Relaxed surfaces of Cr2AlC (P63/mmc)

Miller indices refer to the conventional cell with roughly a = 2.9 Å, c = 12.8 Å. A slab's termination, or an adsorbate's site, needn't be the most stable one. Unless it was free, the lattice is the bulk crystal's, which may come from another functional.

A (10-10) slab (12 Al, 12 C and 24 Cr atoms), relaxed in r2SCAN:
48
Lattice="2.8449 0 0 0 12.7955 0 0 0 29.9336" pbc="T T F"
Al 1.422 3.199 7.226
Cr 0 1.104 8.087
Cr 0 5.294 8.087
C 1.422 6.5 8.67
C 1.422 12.694 8.67
Cr 0 7.475 9.593
Cr 0 11.718 9.593
Al 0 3.199 9.662
Al 1.422 9.597 10.36
Cr 1.422 1.082 10.472
Cr 1.422 5.316 10.472
C 0 0.003 11.277
C 0 6.394 11.277
Al 1.422 3.199 12.105
Cr 1.422 7.494 12.052
Cr 1.422 11.699 12.052
Cr 0 1.101 12.945
Cr 0 5.297 12.945
Al 0 9.597 12.856
C 1.422 6.404 13.734
C 1.422 12.79 13.734
Cr 0 7.496 14.517
Cr 0 11.698 14.517
Al 0 3.199 14.592
Al 1.422 9.597 15.342
Cr 1.422 1.098 15.417
Cr 1.422 5.3 15.417
C 0 0.006 16.199
C 0 6.392 16.199
Cr 1.422 7.498 16.988
Cr 1.422 11.695 16.988
Al 1.422 3.199 17.078
Al 0 9.597 17.829
Cr 0 1.097 17.882
Cr 0 5.301 17.882
C 1.422 6.401 18.657
C 1.422 12.792 18.657
Cr 0 7.479 19.461
Cr 0 11.714 19.461
Al 0 3.199 19.574
Cr 1.422 1.078 20.341
Cr 1.422 5.32 20.341
Al 1.422 9.597 20.271
C 0 0.102 21.264
C 0 6.295 21.264
Cr 1.422 7.501 21.846
Cr 1.422 11.692 21.846
Al 0 9.597 22.707

A (10-11) slab (20 Al, 20 C and 40 Cr atoms), relaxed in r2SCAN with the first 30 atoms held:
80
Lattice="5.7106 0 0 1.4172 13.0311 0 0 0 27.229" pbc="T T F"
Cr 1.485 6.266 11.63
Cr 4.341 6.266 11.63
C 2.876 11.63 11.807
C 5.731 11.63 11.807
Cr 2.85 3.964 11.984
Cr 5.705 3.964 11.984
Cr 1.485 10.394 12.426
Cr 4.341 10.394 12.426
Al 2.894 8.177 12.823
Al 5.75 8.177 12.823
C 1.459 4.881 13.018
C 4.314 4.881 13.018
Al 2.879 1.586 13.213
Al 5.734 1.586 13.213
Cr 2.85 12.4 13.611
Cr 5.705 12.4 13.611
Cr 2.923 5.799 14.052
Cr 5.779 5.799 14.052
C 1.459 11.163 14.229
C 4.314 11.163 14.229
Cr 1.432 3.497 14.406
Cr 4.288 3.497 14.406
Cr 2.923 9.927 14.848
Cr 5.779 9.927 14.848
Al 1.477 7.71 15.245
Al 4.333 7.71 15.245
C 2.897 4.414 15.44
C 5.752 4.414 15.44
Al 1.461 1.119 15.636
Al 4.317 1.119 15.636
Cr 2.927 4.922 7.29
Cr 5.782 4.922 7.29
C 1.492 6.023 8.149
C 4.348 6.023 8.149
Al 2.87 2.435 8.382
Al 5.726 2.435 8.382
Cr 1.465 0.249 8.855
Cr 4.32 0.249 8.855
Cr 2.93 6.688 9.223
Cr 5.786 6.688 9.223
C 1.457 11.971 9.282
C 4.312 11.971 9.282
Cr 1.404 4.405 9.538
Cr 4.259 4.405 9.538
Cr 2.901 10.908 10.028
Cr 5.756 10.908 10.028
Al 1.467 8.659 10.328
Al 4.323 8.659 10.328
C 2.871 5.348 10.581
C 5.727 5.348 10.581
Al 1.438 2.054 10.811
Al 4.293 2.054 10.811
Cr 1.409 12.865 11.194
Cr 4.264 12.865 11.194
Cr 1.434 11.945 16.002
Cr 4.289 11.945 16.002
Cr 1.497 5.339 16.453
Cr 4.352 5.339 16.453
C 2.909 10.722 16.656
C 5.764 10.722 16.656
Cr 2.863 3.062 16.887
Cr 5.719 3.062 16.887
Cr 1.509 9.487 17.255
Cr 4.365 9.487 17.255
Al 2.911 7.278 17.616
Al 5.766 7.278 17.616
C 1.45 3.865 17.931
C 4.305 3.865 17.931
Al 0.072 0.61 18.06
Al 2.927 0.61 18.06
Cr 2.884 11.452 18.415
Cr 5.739 11.452 18.415
Cr 2.876 4.929 18.8
Cr 5.732 4.929 18.8
C 1.466 10.414 19.154
C 4.321 10.414 19.154
Cr 2.893 9.073 19.584
Cr 5.748 9.073 19.584
Al 1.443 6.836 20.025
Al 4.298 6.836 20.025

A (0001) slab (4 Al, 4 C and 8 Cr atoms), relaxed in r2SCAN with the first 6 atoms held:
16
Lattice="2.8449 0 0 0 4.9515 0 0 0 24.9734" pbc="T T F"
Al 0 1.637 11.436
Al 1.422 4.113 11.436
Cr 1.422 0.787 13.538
Cr 0 3.263 13.538
C 0 0 14.634
C 1.422 2.476 14.634
Cr 0 1.681 7.119
Cr 1.422 4.157 7.119
C 1.422 2.468 8.227
C 0 4.944 8.227
Cr 1.422 0.798 9.334
Cr 0 3.274 9.334
Cr 0 1.692 15.737
Cr 1.422 4.168 15.737
Al 1.422 0.845 17.845
Al 0 3.321 17.845

A (20-21) slab (36 Al, 36 C and 72 Cr atoms), relaxed in r2SCAN with the first 60 atoms held:
144
Lattice="5.7106 0 0 1.4172 25.7096 0 0 0 26.9945" pbc="T T F"
Al 1.456 21.894 11.261
Al 4.312 21.894 11.261
Cr 1.485 6.906 11.481
Cr 4.341 6.906 11.481
Cr 2.85 0.462 11.647
Cr 5.705 0.462 11.647
C 2.876 18.631 11.766
C 5.731 18.631 11.766
Cr 1.485 11.091 11.884
Cr 4.341 11.091 11.884
Cr 2.85 4.647 12.051
Cr 5.705 4.647 12.051
Al 1.441 15.369 12.271
Al 4.296 15.369 12.271
C 2.876 25 12.38
C 5.731 25 12.38
Al 2.894 8.921 12.488
Al 5.75 8.921 12.488
Cr 1.485 19.642 12.709
Cr 4.341 19.642 12.709
Cr 2.85 13.199 12.875
Cr 5.705 13.199 12.875
C 1.459 5.658 12.993
C 4.314 5.658 12.993
Cr 1.485 23.827 13.112
Cr 4.341 23.827 13.112
Cr 2.85 17.384 13.278
Cr 5.705 17.384 13.278
Al 2.879 2.396 13.498
Al 5.734 2.396 13.498
C 1.459 12.026 13.607
C 4.314 12.026 13.607
Al 2.894 21.657 13.716
Al 5.75 21.657 13.716
Cr 2.923 6.669 13.936
Cr 5.779 6.669 13.936
Cr 1.432 0.226 14.103
Cr 4.288 0.226 14.103
C 1.459 18.395 14.221
C 4.314 18.395 14.221
Cr 2.923 10.854 14.34
Cr 5.779 10.854 14.34
Cr 1.432 4.411 14.506
Cr 4.288 4.411 14.506
Al 2.879 15.132 14.726
Al 5.734 15.132 14.726
C 1.459 24.763 14.835
C 4.314 24.763 14.835
Al 1.477 8.684 14.944
Al 4.333 8.684 14.944
Cr 2.923 19.406 15.164
Cr 5.779 19.406 15.164
Cr 1.432 12.962 15.33
Cr 4.288 12.962 15.33
C 2.897 5.422 15.449
C 5.752 5.422 15.449
Cr 2.923 23.591 15.567
Cr 5.779 23.591 15.567
Cr 1.432 17.147 15.734
Cr 4.288 17.147 15.734
Cr 2.924 5.153 7.287
Cr 5.78 5.153 7.287
Al 1.477 15.85 7.422
Al 4.332 15.85 7.422
C 1.489 6.33 8.041
C 4.344 6.33 8.041
Cr 2.885 13.669 8.065
Cr 5.741 13.669 8.065
Cr 2.893 17.868 8.472
Cr 5.748 17.868 8.472
Al 2.876 2.778 8.608
Al 5.731 2.778 8.608
C 1.459 12.388 8.6
C 4.314 12.388 8.6
Cr 2.926 7.092 9.047
Cr 5.782 7.092 9.047
C 1.465 19.022 9.248
C 4.321 19.022 9.248
Cr 1.473 0.64 9.282
Cr 4.328 0.64 9.282
Cr 2.903 11.397 9.432
Cr 5.758 11.397 9.432
Cr 1.405 4.849 9.574
Cr 4.26 4.849 9.574
C 1.462 25.084 9.834
C 4.317 25.084 9.834
Al 1.467 9.173 9.946
Al 4.322 9.173 9.946
Al 2.857 15.605 9.861
Al 5.713 15.605 9.861
Cr 2.909 19.834 10.261
Cr 5.764 19.834 10.261
Cr 1.407 13.44 10.43
Cr 4.263 13.44 10.43
C 2.868 5.891 10.521
C 5.724 5.891 10.521
Cr 2.904 24.096 10.681
Cr 5.759 24.096 10.681
Cr 1.41 17.623 10.829
Cr 4.265 17.623 10.829
Al 1.44 2.635 11.062
Al 4.296 2.635 11.062
C 2.863 12.261 11.138
C 5.718 12.261 11.138
Al 1.458 2.157 16.065
Al 4.313 2.157 16.065
C 2.909 11.8 16.079
C 5.765 11.8 16.079
Al 1.472 21.423 16.128
Al 4.328 21.423 16.128
Cr 1.504 6.444 16.376
Cr 4.359 6.444 16.376
Cr 1.428 25.639 16.555
Cr 4.283 25.639 16.555
C 2.87 18.028 16.732
C 5.725 18.028 16.732
Cr 1.51 10.631 16.789
Cr 4.366 10.631 16.789
Cr 2.866 4.249 16.968
Cr 5.721 4.249 16.968
Al 1.487 14.841 17.201
Al 4.343 14.841 17.201
Al 2.916 8.467 17.352
Al 5.771 8.467 17.352
C 2.867 24.648 17.391
C 5.722 24.648 17.391
Cr 1.437 19.156 17.515
Cr 4.292 19.156 17.515
Cr 2.885 12.696 17.764
Cr 5.74 12.696 17.764
Cr 1.437 23.366 17.931
Cr 4.292 23.366 17.931
C 1.457 5.069 17.969
C 4.312 5.069 17.969
C 1.467 11.724 18.594
C 4.323 11.724 18.594
Al 2.852 21.174 18.558
Al 5.707 21.174 18.558
Cr 2.887 6.224 18.741
Cr 5.743 6.224 18.741
Cr 2.895 10.429 19.143
Cr 5.75 10.429 19.143
Al 1.448 8.244 19.792
Al 4.303 8.244 19.792

A (10-12) slab (12 Al, 12 C and 24 Cr atoms), relaxed in r2SCAN:
48
Lattice="2.8449 0 0 0 13.7202 0 0 0 28.0837" pbc="T T F"
Cr 1.422 4.479 7.223
Al 1.422 7.043 7.871
Cr 0 9.268 8.029
C 0 3.48 8.152
C 1.422 10.616 8.157
Al 1.422 0.257 8.638
Cr 0 11.804 8.715
Cr 1.422 2.83 9.328
Cr 0 5.232 9.403
Al 0 7.75 10.212
Cr 1.422 10.054 10.239
C 1.422 4.487 10.539
C 0 11.373 10.571
Al 0 1.18 10.915
Cr 1.422 12.671 10.984
Cr 0 3.741 11.665
Cr 1.422 6.101 11.749
Al 1.422 8.656 12.519
Cr 0 10.914 12.554
C 0 5.353 12.876
C 1.422 12.21 12.906
Al 1.422 2.09 13.227
Cr 0 13.535 13.229
Cr 1.422 4.625 14.012
Cr 0 6.991 14.071
Al 0 9.526 14.856
Cr 1.422 11.801 14.855
C 1.422 6.263 15.207
C 0 13.126 15.177
Cr 1.422 0.702 15.53
Al 0 2.96 15.564
Cr 0 5.514 16.334
Cr 1.422 7.874 16.419
Cr 0 12.665 17.1
Al 1.422 10.436 17.169
C 1.422 0.243 17.513
C 0 7.129 17.544
Cr 0 1.562 17.844
Al 1.422 3.866 17.871
Cr 1.422 6.384 18.68
Cr 0 8.786 18.756
Al 0 11.359 19.446
Cr 1.422 13.532 19.369
C 0 1.001 19.927
C 1.422 8.135 19.932
Cr 1.422 2.349 20.054
Al 0 4.574 20.211
Cr 0 7.136 20.861

A (20-23) slab (36 Al, 36 C and 72 Cr atoms), relaxed in r2SCAN with the first 56 atoms held:
144
Lattice="5.7106 0 0 -1.4589 26.6395 0 0 0 26.1614" pbc="T T F"
C 0 24.584 11.215
C 2.855 24.584 11.215
Cr 1.485 5.595 11.736
Cr 4.341 5.595 11.736
Al 0.003 14.453 11.702
Al 2.858 14.453 11.702
Cr 1.464 23.297 11.719
Cr 4.32 23.297 11.719
C 1.438 17.753 11.807
C 4.293 17.753 11.807
Cr -0.006 3.27 11.879
Cr 2.85 3.27 11.879
Cr 1.412 12.209 11.896
Cr 4.267 12.209 11.896
Al 0.018 21.052 11.912
Al 2.874 21.052 11.912
C 0.021 10.921 12.4
C 2.876 10.921 12.4
Al 0.023 0.791 12.887
Al 2.879 0.791 12.887
Cr 1.485 9.634 12.903
Cr 4.341 9.634 12.903
Cr 0.047 18.572 12.92
Cr 2.903 18.572 12.92
C 1.459 4.09 12.992
C 4.314 4.09 12.992
Al 0.039 7.39 13.097
Al 2.894 7.39 13.097
Cr 1.412 16.248 13.064
Cr 4.267 16.248 13.064
Cr -0.026 25.186 13.081
Cr 2.829 25.186 13.081
C 1.438 23.899 13.585
C 4.293 23.899 13.585
Cr 0.068 4.91 14.105
Cr 2.923 4.91 14.105
Al 1.441 13.768 14.072
Al 4.296 13.768 14.072
Cr 0.047 22.611 14.088
Cr 2.903 22.611 14.088
Cr 1.432 2.585 14.249
Cr 4.288 2.585 14.249
C 0.021 17.067 14.177
C 2.876 17.067 14.177
Cr -0.006 11.524 14.266
Cr 2.85 11.524 14.266
Al 1.456 20.367 14.282
Al 4.312 20.367 14.282
C 1.459 10.236 14.769
C 4.314 10.236 14.769
Al 1.461 0.105 15.257
Al 4.317 0.105 15.257
Cr 0.068 8.949 15.273
Cr 2.923 8.949 15.273
Cr 1.485 17.887 15.29
Cr 4.341 17.887 15.29
Cr 0.07 4.634 7.29
Cr 2.925 4.634 7.29
Al 0.01 2.056 8.155
Al 2.865 2.056 8.155
C 1.492 5.653 8.242
C 4.348 5.653 8.242
Cr -0.001 26.464 8.427
Cr 2.854 26.464 8.427
Cr 1.494 17.59 8.451
Cr 4.349 17.59 8.451
C 1.427 25.106 8.741
C 4.282 25.106 8.741
Al 1.445 15.049 9.336
Al 4.3 15.049 9.336
Cr 0.079 6.227 9.371
Cr 2.934 6.227 9.371
C 0.061 18.578 9.4
C 2.916 18.578 9.4
Cr 0.012 23.992 9.391
Cr 2.868 23.992 9.391
Cr 1.403 3.921 9.483
Cr 4.258 3.921 9.483
Al 1.404 21.784 9.538
Al 4.259 21.784 9.538
Cr 0.039 12.827 9.602
Cr 2.894 12.827 9.602
C 1.464 11.483 9.905
C 4.32 11.483 9.905
Al 1.437 1.467 10.537
Al 4.292 1.467 10.537
Cr 1.496 19.252 10.512
Cr 4.351 19.252 10.512
C 0.017 4.773 10.608
C 2.873 4.773 10.608
Cr 0.048 10.361 10.557
Cr 2.903 10.361 10.557
Al 1.47 8.092 10.652
Al 4.325 8.092 10.652
Cr -0.019 16.913 10.685
Cr 2.836 16.913 10.685
Cr 1.384 25.861 10.715
Cr 4.239 25.861 10.715
C 0.047 3.382 15.372
C 2.903 3.382 15.372
Al 1.475 6.708 15.442
Al 4.33 6.708 15.442
Cr 1.414 24.513 15.423
Cr 4.27 24.513 15.423
Cr -0.01 15.584 15.5
Cr 2.845 15.584 15.5
C 0.035 23.234 15.963
C 2.89 23.234 15.963
Cr 1.492 21.949 16.447
Cr 4.347 21.949 16.447
Cr 1.503 4.243 16.478
Cr 4.358 4.243 16.478
Al 0.052 13.037 16.451
Al 2.907 13.037 16.451
Cr 1.44 10.824 16.598
Cr 4.295 10.824 16.598
C 1.432 16.285 16.618
C 4.287 16.285 16.618
Al 0.038 19.718 16.611
Al 2.894 19.718 16.611
Cr -0.011 1.901 16.667
Cr 2.845 1.901 16.667
C 0.022 9.711 17.248
C 2.878 9.711 17.248
Cr 1.447 8.351 17.556
Cr 4.302 8.351 17.556
Cr 0.001 17.265 17.584
Cr 2.857 17.265 17.584
Al -1.386 26.01 17.626
Al 1.469 26.01 17.626
C 1.425 2.583 17.771
C 4.281 2.583 17.771
Al 0.038 6.12 17.812
Al 2.893 6.12 17.812
Cr 0.009 23.802 17.78
Cr 2.864 23.802 17.78
C 1.446 22.699 18.424
C 4.302 22.699 18.424
Cr -0.007 3.58 18.714
Cr 2.848 3.58 18.714
Cr 0.018 21.327 18.731
Cr 2.873 21.327 18.731
Al 1.424 19.06 18.97
Al 4.279 19.06 18.97
